Relaxed point defects in CdInBr3 (Cmcm)

Each is one defect in a periodic cell, named by the atoms that it adds and removes. Nearby atoms may have rearranged, and its site needn't be the most stable one. Unless it was free, the lattice is the bulk crystal's, which may come from another functional.

Br in place of one In atom (Br31Cd10In9, charge -4), relaxed in r2SCAN+rVV10:
50
Lattice="0 0 10.7085 -10.101 -6.8361 0 10.101 -6.8361 0" pbc="T T T"
Cd -6.004 -6.885 0.106
Cd 6.025 -6.821 0.096
Cd -0.076 -0.059 0.105
Br 0.108 -4.669 0.229
Br -4.307 -4.764 0.289
Br 2.009 -11.954 0.423
Br -2.042 -11.89 0.435
Br 4.14 -4.856 0.506
Br -1.962 -6.827 2.076
Br 1.998 -7.079 2.645
Br 0.068 -10.074 2.732
In 2.97 -10.03 2.732
Br -5.913 -7.821 2.697
Br 5.994 -7.769 2.69
In -2.273 -3.78 2.689
Br -0.053 -0.988 2.713
In 2.092 -3.552 2.756
In -2.781 -9.59 3.048
Br -4.278 -4.882 4.834
Br 4.058 -4.972 4.923
Br 0.003 -4.849 4.908
Br -2.022 -11.954 5.048
Br 2.053 -12.04 5.029
Cd -1.954 -7.475 5.002
Cd -5.938 -6.966 5.317
Cd 6.004 -6.859 5.3
Cd -0.025 -0.13 5.335
Cd 1.91 -6.763 5.38
Br 3.968 -8.597 5.833
Br 2.009 -1.918 5.827
Br -2.122 -1.901 5.908
Br -4.334 -8.978 6.231
Br 0.386 -8.862 6.257
Br -2.085 -5.824 7.759
In -2.012 -10.509 8.019
Br -6.031 -6.272 8.043
Br 1.956 -5.87 7.996
In -4.304 -3.682 7.969
In -0.02 -3.421 7.983
Br 0.032 -12.937 8.056
In 2.167 -10.468 8.056
Br 5.98 -5.998 8.053
In 3.972 -3.442 8.196
Br 0.074 -8.569 10.036
Br -2.119 -1.86 10.142
Br -3.98 -8.679 10.161
Br 3.932 -8.52 10.229
Cd -1.996 -6.705 10.215
Br 2.009 -1.804 10.281
Cd 1.977 -6.653 10.655

Br in place of one In atom (Br31Cd10In9, charge -1, atomic moments summing to 0.7 μB), relaxed in r2SCAN+rVV10:
50
Lattice="0 0 10.7085 -10.101 -6.8361 0 10.101 -6.8361 0" pbc="T T T"
Cd 5.965 -6.952 0.058
Cd -5.981 -6.949 0.057
Cd -0.013 -0.133 0.052
Br -2.062 -11.99 0.362
Br 2.051 -11.978 0.385
Br -4.157 -4.932 0.42
Br 4.136 -4.932 0.421
Br -0.005 -4.809 0.395
Br -0.035 -10.186 2.668
In -2.815 -9.883 2.662
In 2.661 -9.903 2.667
Br -5.901 -7.864 2.672
Br 5.872 -7.887 2.665
Br -2.015 -7.092 2.671
Br 2.013 -7.123 2.668
In -2.21 -3.446 2.672
In 2.192 -3.421 2.669
Br -0.006 -0.99 2.668
Br -4.161 -4.923 4.917
Br 4.13 -4.942 4.917
Br -0.004 -4.81 4.945
Br -2.072 -11.993 4.969
Br 2.045 -11.974 4.953
Cd 5.962 -6.959 5.275
Cd -5.984 -6.941 5.289
Cd -0.019 -0.129 5.282
Cd -2 -6.671 5.42
Cd 1.969 -6.684 5.426
Br 3.824 -8.688 5.743
Br -3.861 -8.663 5.767
Br -2.106 -1.927 5.819
Br 2.081 -1.906 5.816
Br -0.019 -8.479 6.008
Br -0.006 -13.068 8.022
In -2.029 -10.64 8.026
In 1.989 -10.612 8.02
Br -6.022 -6.189 8.028
Br 5.984 -6.214 8.02
Br -2.083 -5.724 8.025
Br 2.057 -5.73 8.024
In 4.222 -3.561 8.015
In -4.243 -3.545 8.029
In -0.013 -3.306 8.023
Br -0.008 -8.477 10.04
Br -2.104 -1.923 10.224
Br 2.085 -1.913 10.231
Br -3.854 -8.675 10.289
Br 3.829 -8.678 10.298
Cd -1.993 -6.677 10.628
Cd 1.976 -6.675 10.624

Br in place of one In atom (Br31Cd10In9, charge -3, atomic moments summing to 0.6 μB), relaxed in r2SCAN+rVV10:
50
Lattice="0 0 10.7085 -10.101 -6.8361 0 10.101 -6.8361 0" pbc="T T T"
Cd 5.981 -6.911 0.043
Cd -6.008 -6.916 0.067
Cd -0.028 -0.166 0.051
Br -2.036 -11.981 0.335
Br 1.985 -12.002 0.334
Br 4.145 -4.902 0.403
Br -4.288 -4.829 0.411
Br 0.07 -4.733 0.395
Br -2.033 -6.996 2.623
Br -0.022 -10.096 2.68
In -2.903 -9.961 2.671
In 2.902 -10.039 2.67
Br -5.956 -7.775 2.673
Br 5.966 -7.785 2.666
Br 2.03 -7.075 2.668
In -2.26 -3.63 2.669
In 2.191 -3.533 2.677
Br -0.019 -1.027 2.675
Br 4.139 -4.922 4.939
Br -4.295 -4.826 4.904
Br 0.081 -4.731 4.938
Br -2.036 -11.985 5.008
Br 1.994 -11.989 5.023
Cd -5.993 -6.922 5.292
Cd 5.993 -6.917 5.292
Cd -0.023 -0.154 5.295
Cd -1.982 -6.778 5.366
Cd 1.96 -6.692 5.397
Br 3.89 -8.613 5.84
Br 2.07 -1.913 5.848
Br -3.988 -8.75 5.868
Br -2.112 -1.933 5.859
Br 0.11 -8.595 6.081
Br -0.012 -13.034 8.029
In 2.007 -10.493 8.004
Br -6.014 -6.235 8.027
Br 6.015 -6.105 8.025
Br -2.068 -5.838 8.014
Br 2.033 -5.766 8.026
In -4.261 -3.672 7.995
In 4.167 -3.467 8.01
In -0.029 -3.415 8.029
In -1.998 -10.551 8.052
Br 0.067 -8.56 10.009
Br -3.97 -8.708 10.19
Br 3.883 -8.606 10.201
Br -2.116 -1.926 10.188
Br 2.072 -1.911 10.201
Cd -2.006 -6.72 10.631
Cd 1.968 -6.685 10.656

Cd in place of one Br atom (Br29Cd11In10, charge +3), loosely relaxed in r2SCAN+rVV10:
50
Lattice="0 0 10.7085 -10.101 -6.8361 0 10.101 -6.8361 0" pbc="T T T"
Cd -6.108 -6.86 0.112
Cd -2.045 -6.903 0.068
Cd 2.022 -6.912 0.05
Br -2.056 -11.817 0.417
Br 4.102 -5.131 0.516
Br -4.054 -5.003 0.481
Br -0.017 -5.027 0.472
Br 1.882 -11.976 0.624
Cd 8.136 -6.487 2.509
In 2.117 -3.56 2.546
In 3.97 -10.369 2.673
In -0.026 -9.902 2.747
In -2.041 -3.85 2.704
In -4.08 -9.894 2.765
Br 5.888 -7.769 2.849
Br -6.124 -7.673 2.805
Br 2.021 -7.684 2.75
Br -2.047 -7.508 2.751
Br 0.095 -1.102 3.044
Br -2.046 -12.156 4.921
Br 2.141 -11.738 4.935
Br 3.841 -4.873 4.944
Br -4.043 -4.96 5.03
Br -0.046 -4.96 5.002
Cd 1.933 -6.871 5.431
Cd -2.042 -6.836 5.432
Cd 5.664 -6.722 5.41
Cd -6.034 -6.858 5.508
Cd -9.755 -6.761 5.509
Br -4.038 -8.729 5.834
Br -0.062 -8.743 5.84
Br 3.979 -8.702 5.962
Br 2.064 -1.845 6.144
Br 6.204 -6.008 7.949
Br -0.172 -12.666 7.971
In 2.01 -10.294 8.094
In -2.097 -9.936 8.102
Br -2.053 -6.232 8.118
Br 1.971 -6.016 8.108
In -0.102 -3.756 8.099
In -3.967 -3.721 8.116
In 4.062 -3.587 8.142
Br -6.062 -5.94 8.162
Br 4.003 -8.82 10.281
Br 2.045 -1.964 10.275
Br -4.102 -8.715 10.407
Br -0.01 -8.743 10.373
Cd 5.932 -6.964 10.422
Cd 0.136 -0.098 10.354
Br -1.987 -1.755 10.571

Cd in place of one Br atom (Br29Cd11In10, charge -1), relaxed in r2SCAN+rVV10:
50
Lattice="0 0 10.7085 -10.101 -6.8361 0 10.101 -6.8361 0" pbc="T T T"
Cd 6.043 -6.815 0.012
Br -2.195 -11.713 0.427
Br 2.215 -11.692 0.406
Br 0.003 -4.973 0.487
Br -3.966 -4.992 0.619
Br 3.968 -4.997 0.621
In -4.017 -10.193 2.661
In 0.004 -10.156 2.657
In 4.026 -10.195 2.689
Br -6.207 -7.682 2.661
Br -1.955 -7.741 2.675
Br 1.963 -7.742 2.671
Br 6.213 -7.683 2.684
In 1.88 -3.152 2.663
In -1.852 -3.13 2.735
Cd 0.004 -0.378 2.662
Br -3.96 -4.999 4.722
Br 3.968 -4.997 4.725
Br -2.201 -11.704 4.928
Br 2.19 -11.728 4.904
Br 0.003 -4.977 4.866
Cd -6.035 -6.816 5.328
Cd 6.03 -6.807 5.343
Cd -0.021 -0.25 5.335
Cd -1.995 -6.832 5.368
Cd 2.001 -6.832 5.36
Br -4.02 -8.617 5.82
Br 4.017 -8.622 5.823
Br 0.001 -8.682 5.855
Br -2.238 -1.984 5.987
Br 2.221 -1.982 5.955
Br 0.001 -12.978 8.017
In 2.067 -10.552 8.034
In -2.062 -10.547 8.006
Br -6.043 -6.082 8.016
Br 6.043 -6.076 8.028
Br -2.033 -5.903 8.03
Br 2.035 -5.904 8.025
In 0.002 -3.476 8.04
In 4.12 -3.447 8.018
In -4.121 -3.452 8.06
Br -2.213 -1.976 10.1
Br 2.241 -1.976 10.078
Br 0.004 -8.68 10.199
Br -4.008 -8.62 10.232
Br 4.025 -8.612 10.233
Cd -6.02 -6.806 10.707
Cd -1.995 -6.824 10.697
Cd 1.999 -6.827 10.687
Cd 0.027 -0.214 10.701

Cd in place of one Br atom (Br29Cd11In10, charge -3), loosely relaxed in r2SCAN+rVV10:
50
Lattice="0 0 10.7085 -10.101 -6.8361 0 10.101 -6.8361 0" pbc="T T T"
Cd -2.002 -6.894 0.049
Cd 2.022 -6.879 0.03
Cd 0.039 -13.54 0.192
Br -2.317 -11.512 0.392
Br 2.35 -11.493 0.407
Br -3.987 -5.063 0.496
Br 4.018 -5.064 0.477
Br 0.004 -5.018 0.537
In 1.846 -3.316 2.646
In 0.009 -11.404 2.677
In -4.258 -10.058 2.673
In 4.297 -10.059 2.673
Br -2.022 -7.838 2.683
Br 2.039 -7.841 2.663
Br -6.394 -7.464 2.673
Br 6.408 -7.44 2.674
In -1.863 -3.299 2.701
Cd 0 -1.042 2.672
Br 3.991 -5.059 4.848
Br -0.004 -5.018 4.808
Br 2.33 -11.511 4.938
Br -4.014 -5.075 4.87
Br -2.338 -11.497 4.952
Cd -0.029 -13.546 5.154
Cd -2.015 -6.883 5.32
Cd 2.006 -6.887 5.292
Cd -6.123 -6.804 5.37
Cd 6.1 -6.793 5.359
Br -0.001 -8.661 5.897
Br -4.111 -8.603 5.867
Br 4.097 -8.601 5.865
Br 2.123 -1.925 5.943
Br -2.15 -1.93 5.953
Br 0.002 -12.818 8.026
In -2.049 -10.446 8.023
In 2.054 -10.449 8.03
Br -6.096 -6.031 8.035
Br -2 -5.951 8.034
Br 6.096 -6.025 8.019
Br 1.999 -5.948 8.019
In -4.011 -3.506 8.046
In 4.013 -3.506 8.01
In 0.001 -3.334 8.027
Br -2.12 -1.925 10.112
Br 2.149 -1.931 10.098
Br 0.013 -8.665 10.156
Br -4.092 -8.611 10.189
Br 4.118 -8.603 10.184
Cd -6.096 -6.799 10.699
Cd 6.127 -6.8 10.682

Cd in place of one Br atom (Br29Cd11In10, charge +2, atomic moments summing to 0.6 μB), relaxed in r2SCAN+rVV10:
50
Lattice="0 0 10.7085 -10.101 -6.8361 0 10.101 -6.8361 0" pbc="T T T"
Br -1.998 -11.821 0.43
Br 2.005 -11.818 0.432
Br -4.066 -5.015 0.504
Br 4.057 -5.013 0.498
Cd -0.01 -5.377 2.196
In -2.026 -3.09 2.387
In 2.03 -3.103 2.412
Br -6.086 -7.75 2.625
Br 6.091 -7.73 2.623
Br 1.97 -7.448 2.648
Br 0.001 -0.844 2.609
In -3.998 -10.17 2.691
In 4.006 -10.151 2.716
In 0.007 -10.047 2.682
Br -1.975 -7.463 2.657
Br -2.004 -11.835 4.849
Br 2.016 -11.84 4.85
Br -4.029 -5.004 4.818
Br 4.035 -4.989 4.819
Br -0.004 -4.979 5.013
Cd -6.045 -6.84 5.312
Cd 6.052 -6.823 5.316
Cd 0.002 -0.014 5.28
Cd -2.058 -6.835 5.54
Cd 2.062 -6.824 5.524
Br -2.034 -1.877 5.681
Br 2.031 -1.882 5.679
Br -4.019 -8.697 5.804
Br 0.006 -8.651 5.788
Br 4.025 -8.685 5.792
In -4.054 -3.554 7.883
In 4.05 -3.545 7.905
In -0.001 -3.159 7.874
Br 0.003 -12.991 7.975
In -1.975 -10.511 7.983
In 1.988 -10.523 7.98
Br -6.061 -6.042 7.999
Br 6.062 -6.023 7.996
Br -1.933 -5.845 8.13
Br 1.931 -5.849 8.119
Br -4.147 -8.781 10.193
Br 4.165 -8.78 10.185
Br -1.986 -1.913 10.246
Br 0.003 -8.461 10.283
Br 1.989 -1.916 10.254
Cd -2.25 -6.954 10.587
Cd 2.26 -6.968 10.569
Cd 0.006 -13.646 10.665
Cd -6.103 -6.836 10.666
Cd 6.105 -6.83 10.661

Cd in place of one Br atom (Br29Cd11In10, charge -2, atomic moments summing to 0.4 μB), relaxed in r2SCAN+rVV10:
50
Lattice="0 0 10.7085 -10.101 -6.8361 0 10.101 -6.8361 0" pbc="T T T"
Cd -1.996 -6.864 0.047
Cd 2.009 -6.859 0.032
Cd 0.026 -0.065 0.061
Br -2.257 -11.604 0.377
Br 2.275 -11.59 0.378
Br 0.004 -4.975 0.502
Br 3.985 -5.023 0.541
Br -3.969 -5.019 0.553
In 1.812 -3.228 2.645
In 0.004 -11.334 2.675
In -4.095 -10.051 2.665
In 4.106 -10.049 2.681
Br -1.949 -7.808 2.677
Br 1.96 -7.807 2.666
Br -6.316 -7.551 2.667
Br 6.325 -7.548 2.677
In -1.806 -3.228 2.697
Cd 0.002 -0.758 2.674
Br -3.978 -5.021 4.801
Br 0.002 -4.974 4.843
Br 3.975 -5.015 4.793
Br -2.268 -11.59 4.971
Br 2.264 -11.603 4.963
Cd -2.003 -6.859 5.313
Cd 2.003 -6.863 5.299
Cd -0.023 -0.068 5.287
Cd -6.061 -6.794 5.352
Cd 6.051 -6.785 5.352
Br -4.069 -8.609 5.838
Br 4.065 -8.608 5.84
Br -0.001 -8.646 5.908
Br -2.183 -1.916 5.986
Br 2.167 -1.914 5.966
Br 0.002 -12.856 8.028
In -2.059 -10.431 8.027
In 2.065 -10.433 8.031
Br -6.062 -6.031 8.028
Br 6.064 -6.028 8.026
Br -2.026 -5.94 8.033
Br 2.028 -5.939 8.023
In -4.048 -3.493 8.047
In 0.002 -3.487 8.027
In 4.051 -3.491 8.01
Br 0.008 -8.646 10.146
Br -2.161 -1.916 10.086
Br 2.188 -1.914 10.071
Br -4.057 -8.609 10.217
Br 4.077 -8.605 10.215
Cd -6.046 -6.786 10.701
Cd 6.069 -6.793 10.699

Cd in place of one In atom (Br30Cd11In9, charge +1), relaxed in r2SCAN+rVV10:
50
Lattice="0 0 10.7085 -10.101 -6.8361 0 10.101 -6.8361 0" pbc="T T T"
Cd -2.005 -6.824 0.067
Cd 2.008 -6.819 0.067
Br -4.084 -5.007 0.441
Br 4.09 -5.003 0.44
Br 0.001 -4.94 0.462
Br -1.85 -11.822 0.64
Br 1.857 -11.834 0.633
Cd -0.001 -11.916 2.677
In -3.958 -9.953 2.678
In 3.96 -9.954 2.675
Br -1.932 -7.7 2.678
Br 1.936 -7.7 2.676
Br -6.087 -7.626 2.679
Br 6.093 -7.628 2.675
In -2.156 -3.397 2.686
In 2.161 -3.392 2.667
Br 0.002 -0.989 2.677
Br -1.856 -11.832 4.722
Br 1.851 -11.825 4.712
Br -4.087 -5.002 4.914
Br 4.087 -5.008 4.911
Br 0.002 -4.94 4.892
Cd -2.006 -6.82 5.288
Cd 2.008 -6.823 5.287
Cd -6.046 -6.851 5.37
Cd 6.049 -6.852 5.367
Cd 0 -0.158 5.616
Br -4.02 -8.686 5.802
Br 4.024 -8.688 5.802
Br 0 -8.642 5.854
Br -2.072 -1.849 5.856
Br 2.073 -1.844 5.851
Br 0 -12.626 8.031
In -2.014 -10.037 8.031
In 2.014 -10.036 8.031
Br -2.062 -6.074 8.032
Br 2.063 -6.074 8.031
Br -6.198 -5.961 8.03
Br 6.197 -5.963 8.033
In 0 -3.776 8.031
In -4.089 -3.66 8.037
In 4.091 -3.662 8.026
Br 0.003 -8.643 10.209
Br 2.077 -1.851 10.206
Br -2.069 -1.843 10.212
Br -4.022 -8.688 10.26
Br 4.022 -8.686 10.261
Cd 0.006 -0.159 10.447
Cd -6.046 -6.852 10.694
Cd 6.049 -6.851 10.693

In in place of one Br atom (Br29Cd10In11, charge +2), loosely relaxed in r2SCAN+rVV10:
50
Lattice="0 0 10.7085 -10.101 -6.8361 0 10.101 -6.8361 0" pbc="T T T"
Cd -2.068 -6.836 0.001
Cd 6.087 -6.818 0.007
Br -0.004 -5.014 0.4
Br 4.01 -4.98 0.413
Br -4.031 -4.911 0.527
Br 1.963 -11.863 0.575
Br -2.016 -11.826 0.603
In -4.084 -10.095 2.667
In -0.019 -10.017 2.67
In 3.979 -10.018 2.681
Br 6.075 -7.719 2.678
Br -6.132 -7.64 2.662
Br -2.066 -7.648 2.673
Br 2.022 -7.325 2.677
In 2.063 -4.338 2.685
In -2.02 -3.326 2.673
In 1.169 -1.431 2.651
Br 1.951 -11.875 4.743
Br -2.024 -11.825 4.749
Br -4.032 -4.917 4.812
Br -0.003 -5.019 4.949
Br 4.007 -4.987 4.94
Cd -2.072 -6.842 5.345
Cd 6.084 -6.829 5.349
Cd -6.075 -6.742 5.375
Cd 1.994 -6.949 5.497
Cd -0.057 -13.56 5.561
Br -0.053 -8.733 5.821
Br 4.065 -8.705 5.793
Br -4.13 -8.635 5.783
Br -1.956 -1.807 5.754
Br 1.95 -1.779 5.771
Br -0.039 -12.5 8.029
In -2.19 -10.179 8.028
In 2.084 -10.174 8.044
Br -2.046 -6.048 8.027
Br 2.01 -5.974 8.032
Br 6.067 -6.001 8.029
Br -6.105 -5.891 8.02
In -3.989 -3.578 8.041
In -0.059 -3.578 8.027
In 4.037 -3.555 8.019
Br -0.049 -8.728 10.239
Br 1.967 -1.78 10.248
Br 4.07 -8.693 10.267
Br -4.119 -8.636 10.271
Br -1.949 -1.797 10.31
Cd -0.042 -13.563 10.498
Cd 1.997 -6.937 10.572
Cd -6.065 -6.743 10.664

In in place of one Br atom (Br29Cd10In11, charge +4), relaxed in r2SCAN+rVV10:
50
Lattice="0 0 10.7085 -10.101 -6.8361 0 10.101 -6.8361 0" pbc="T T T"
Cd -2.046 -6.912 0.106
Br 1.989 -11.651 0.488
Br 0.055 -5.156 0.549
Br 4.002 -5.077 0.524
Br -3.91 -4.98 0.521
Br -1.664 -11.8 1.171
In 0.153 -10.018 1.988
Br 1.931 -8.055 2.607
Br 6.1 -7.674 2.638
In 4.261 -10.316 2.708
Br -1.77 -8.197 2.7
In -8.975 -7.497 2.689
Br -6.144 -7.292 2.691
In 1.97 -3.832 2.683
In -1.813 -2.999 2.654
In -4.28 -10.155 2.756
Br 1.167 -11.503 4.031
Br 0.027 -5.128 4.826
Br -3.854 -5.027 4.821
Br 3.806 -5.13 4.869
Br -2.393 -11.735 4.96
Cd 1.93 -7.058 5.419
Cd -2.001 -6.936 5.435
Cd 5.929 -6.9 5.387
Cd -5.878 -6.74 5.465
Br -8.272 -8.067 5.611
Cd -0.412 -13.338 5.718
Br 4.05 -8.82 5.729
Br -1.997 -1.801 5.745
Br -4.137 -8.707 5.761
Br -0.094 -8.767 5.978
In -2.302 -10.163 7.981
In 2.145 -10.021 7.999
Br -6.106 -5.776 7.991
In 0.041 -3.771 7.978
Br -0.021 -12.322 8.115
Br 2.021 -6.2 8.07
Br -1.994 -6.115 8.111
Br 6.058 -6.055 8.144
In 3.96 -3.741 8.081
In -3.877 -3.564 8.051
Br -0.034 -8.817 10.215
Br 2.092 -1.659 10.21
Br 4.041 -8.843 10.274
Br -1.898 -1.699 10.295
Br -4.066 -8.726 10.375
Cd 0.049 -13.572 10.476
Cd -5.915 -6.768 10.58
Cd 2.074 -6.951 10.697
Cd 5.956 -7.004 10.687

In in place of one Br atom (Br29Cd10In11, charge -2), loosely relaxed in r2SCAN+rVV10:
50
Lattice="0 0 10.7085 -10.101 -6.8361 0 10.101 -6.8361 0" pbc="T T T"
Cd 0.007 -13.471 0.216
Br -2.256 -11.523 0.395
Br 2.253 -11.53 0.434
Br -4.038 -5.1 0.514
Br -0.023 -5.057 0.533
Br 4.017 -5.091 0.538
In -0.005 -10.544 2.684
In 4.297 -10.05 2.668
In -4.268 -10.049 2.682
Br -2.035 -7.826 2.68
Br 2.015 -7.842 2.672
Br -6.497 -7.522 2.674
Br 6.559 -7.467 2.676
In -1.915 -3.439 2.699
In 1.829 -3.409 2.651
In -0.088 -1.041 2.68
Br -4.054 -5.106 4.843
Br -0.026 -5.058 4.82
Br 4.001 -5.082 4.808
Br 2.244 -11.535 4.921
Br -2.271 -11.516 4.957
Cd -0.03 -13.471 5.145
Cd 2.012 -6.891 5.35
Cd -2.048 -6.904 5.372
Cd -6.157 -6.83 5.363
Cd 6.111 -6.802 5.361
Br -4.132 -8.646 5.836
Br 4.097 -8.625 5.819
Br -0.01 -8.682 5.878
Br 2.084 -1.938 5.921
Br -2.158 -1.941 5.961
Br -0.009 -12.851 8.03
In -2.073 -10.466 8.032
In 2.054 -10.487 8.038
Br -6.113 -6.062 8.036
Br -2.028 -5.958 8.034
Br 1.989 -5.958 8.027
Br 6.053 -6.018 8.025
In -4.05 -3.464 8.042
In 3.978 -3.451 8.017
In -0.031 -3.303 8.03
Br -2.139 -1.938 10.106
Br 2.097 -1.941 10.132
Br 0 -8.683 10.182
Br -4.121 -8.643 10.224
Br 4.108 -8.627 10.244
Cd -2.039 -6.909 10.702
Cd 2.019 -6.887 10.7
Cd -6.141 -6.829 10.705
Cd 6.129 -6.805 10.691

In in place of one Br atom (Br29Cd10In11, charge -4), loosely relaxed in r2SCAN+rVV10:
50
Lattice="0 0 10.7085 -10.101 -6.8361 0 10.101 -6.8361 0" pbc="T T T"
Cd -5.99 -6.8 0.02
Cd -10.095 -6.836 0.086
Cd 1.707 -6.592 0.138
Cd -1.694 -6.515 0.176
In 0.064 -4.399 0.174
Br -4.32 -4.73 0.38
Br 4.31 -4.718 0.407
Br -1.99 -11.822 0.556
Br 2.005 -11.828 0.593
In -1.815 -3.662 2.38
In 1.852 -3.766 2.46
Br 6.05 -7.587 2.61
In -0.006 -10.165 2.687
In -4.157 -10.146 2.703
In 4.241 -10.083 2.717
Br -6.036 -7.665 2.665
Br 0.012 -0.935 2.711
Br -2.024 -7.79 2.818
Br 2.045 -7.803 2.823
Br -0.014 -5.059 4.678
Br 4.129 -5.053 4.783
Br 1.994 -11.858 4.853
Br -1.927 -11.805 4.853
Br -4.124 -5.038 4.881
Cd -6.088 -6.883 5.324
Cd -2.042 -6.88 5.341
Cd 2.047 -6.869 5.348
Cd 6.082 -6.848 5.3
Cd -0.005 -0.049 5.384
Br 4.057 -8.753 5.899
Br -4.1 -8.748 5.854
Br -2.086 -1.765 5.901
Br 2.037 -1.808 5.919
Br 0.01 -8.753 5.955
Br 2.044 -5.944 7.835
Br -2.059 -6.087 7.878
Br -6.029 -6.003 7.996
Br 6 -5.993 8.004
In -0.126 -3.651 8.034
Br -0.01 -12.768 8.078
In 2.033 -10.269 8.142
In -4.047 -3.633 8.051
In 4.062 -3.563 8.148
In -2.034 -10.285 8.189
Br 0 -8.98 10.06
Br -2.1 -1.692 10.131
Br 2.111 -1.69 10.133
Br 3.853 -8.506 10.233
Br -3.875 -8.485 10.284
Cd 5.971 -6.802 10.676

In in place of one Br atom (Br29Cd10In11, charge +3, atomic moments summing to 0.7 μB), relaxed in r2SCAN+rVV10:
50
Lattice="0 0 10.7085 -10.101 -6.8361 0 10.101 -6.8361 0" pbc="T T T"
Cd -2.086 -6.845 0.009
Br 0.052 -5.04 0.495
Br 3.914 -4.996 0.52
Br -3.979 -4.894 0.548
Br -2.063 -11.81 0.595
Br 1.956 -11.823 0.567
In -4.081 -10.098 2.673
In -0.066 -10.077 2.678
In 4.062 -10.114 2.672
Br -2.073 -7.671 2.672
Br 6.084 -7.712 2.677
Br -6.129 -7.574 2.667
Br 1.998 -7.464 2.675
In 2.012 -4.748 2.678
In -1.923 -3.129 2.662
In 1.476 -1.902 2.663
Br -2.065 -11.804 4.76
Br 1.951 -11.829 4.77
Br 3.914 -4.998 4.833
Br -3.98 -4.896 4.797
Br 0.052 -5.039 4.851
Cd -2.086 -6.844 5.334
Cd 6.077 -6.812 5.363
Cd -6.066 -6.671 5.38
Cd -0.06 -13.498 5.555
Cd 1.992 -7.02 5.576
Br -1.931 -1.765 5.744
Br 1.928 -1.736 5.685
Br -0.087 -8.72 5.826
Br 4.099 -8.688 5.802
Br -4.173 -8.609 5.783
Br -0.063 -12.473 8.03
In 2.069 -10.196 8.032
In -2.206 -10.147 8.031
Br -1.998 -6.031 8.026
Br -6.114 -5.867 8.023
Br 2.006 -5.91 8.03
Br 5.979 -5.922 8.029
In -3.963 -3.56 8.027
In -0.075 -3.511 8.027
In 4.01 -3.416 8.011
Br -0.087 -8.719 10.233
Br 4.1 -8.685 10.252
Br -4.173 -8.609 10.269
Br -1.931 -1.759 10.318
Br 1.934 -1.741 10.356
Cd -0.053 -13.498 10.505
Cd 1.992 -7.016 10.487
Cd 6.075 -6.808 10.7
Cd -6.064 -6.67 10.664

In in place of one Br atom (Br29Cd10In11, charge +1, atomic moments summing to 0.6 μB), loosely relaxed in r2SCAN+rVV10:
50
Lattice="0 0 10.7085 -10.101 -6.8361 0 10.101 -6.8361 0" pbc="T T T"
Cd -0.091 -13.377 0.325
Br 2.151 -11.623 0.404
Br -0.001 -5.021 0.426
Br 4.022 -5.013 0.389
Br -2.188 -11.633 0.543
Br -3.999 -4.942 0.504
In 0.955 -1.48 2.305
Br -6.311 -7.588 2.608
In -1.965 -3.276 2.626
In -4.187 -10.055 2.664
In 4.059 -10.058 2.665
In -0.009 -10.028 2.662
Br -2.078 -7.69 2.651
Br 6.143 -7.66 2.669
Br 2.033 -7.507 2.668
In 2.029 -4.26 2.748
Br -1.999 -11.843 4.801
Br 1.921 -11.845 4.802
Br -4.024 -4.973 4.777
Br 0.006 -5.044 4.911
Br 4.018 -5.033 4.964
Cd -2.083 -6.866 5.34
Cd 6.093 -6.86 5.344
Cd -6.11 -6.766 5.319
Cd 2.012 -6.971 5.47
Cd -0.039 -13.535 5.741
Br -4.151 -8.652 5.765
Br -0.062 -8.729 5.8
Br 4.081 -8.727 5.809
Br -1.94 -1.819 5.776
Br 1.926 -1.768 5.787
In -2.15 -10.287 8.017
Br -2.022 -6.035 8.008
Br 1.989 -6 8.032
Br 6.074 -6.009 8.003
Br -6.048 -5.899 7.963
In 2.065 -10.294 8.075
In -3.948 -3.536 8.076
In -0.022 -3.512 8.087
In 4.005 -3.534 8.053
Br -0.047 -12.641 8.275
Br -0.035 -8.711 10.221
Br 4.108 -8.68 10.231
Br -4.12 -8.629 10.245
Br 2.068 -1.833 10.158
Br -1.964 -1.778 10.278
Cd 2.026 -6.932 10.606
Cd -6.081 -6.737 10.61
Cd -2.056 -6.852 10.681
Cd 6.099 -6.82 10.674

In in place of one Br atom (Br29Cd10In11, charge -1, atomic moments summing to 0.5 μB), relaxed in r2SCAN+rVV10:
50
Lattice="0 0 10.7085 -10.101 -6.8361 0 10.101 -6.8361 0" pbc="T T T"
Cd -6.09 -6.806 0.004
Cd -0.004 -0.004 0.039
Br -2.192 -11.635 0.391
Br 2.175 -11.648 0.42
Br -0.016 -5.027 0.496
Br -4.002 -5.042 0.558
Br 3.977 -5.04 0.57
In -0.016 -10.275 2.682
In -4.16 -10.105 2.673
In 4.15 -10.094 2.677
Br -2.008 -7.771 2.679
Br 1.985 -7.778 2.673
Br -6.392 -7.61 2.671
Br 6.464 -7.573 2.68
In -1.832 -3.396 2.696
In 1.781 -3.312 2.656
In -0.108 -0.714 2.682
Br -4.011 -5.048 4.795
Br 3.97 -5.035 4.778
Br 2.164 -11.657 4.929
Br -0.017 -5.028 4.856
Br -2.204 -11.627 4.966
Cd -6.104 -6.81 5.346
Cd 10.064 -6.84 5.322
Cd -2.039 -6.884 5.378
Cd 2.01 -6.879 5.363
Cd 6.063 -6.792 5.354
Br -4.108 -8.646 5.811
Br 4.074 -8.64 5.796
Br -0.01 -8.693 5.859
Br 2.096 -1.913 5.94
Br -2.163 -1.916 5.994
Br -0.009 -12.855 8.032
In 2.091 -10.472 8.036
In -2.104 -10.45 8.031
Br -6.068 -6.058 8.031
Br -2.038 -5.966 8.034
Br 2.003 -5.971 8.027
Br 6.012 -6.017 8.031
In -4.061 -3.476 8.049
In 4.004 -3.466 8.012
In -0.022 -3.429 8.031
Br -2.146 -1.917 10.082
Br 2.109 -1.909 10.103
Br -0.004 -8.692 10.202
Br -4.099 -8.648 10.25
Br 4.084 -8.638 10.267
Cd -2.034 -6.888 10.693
Cd 2.014 -6.875 10.688
Cd 6.078 -6.795 10.706
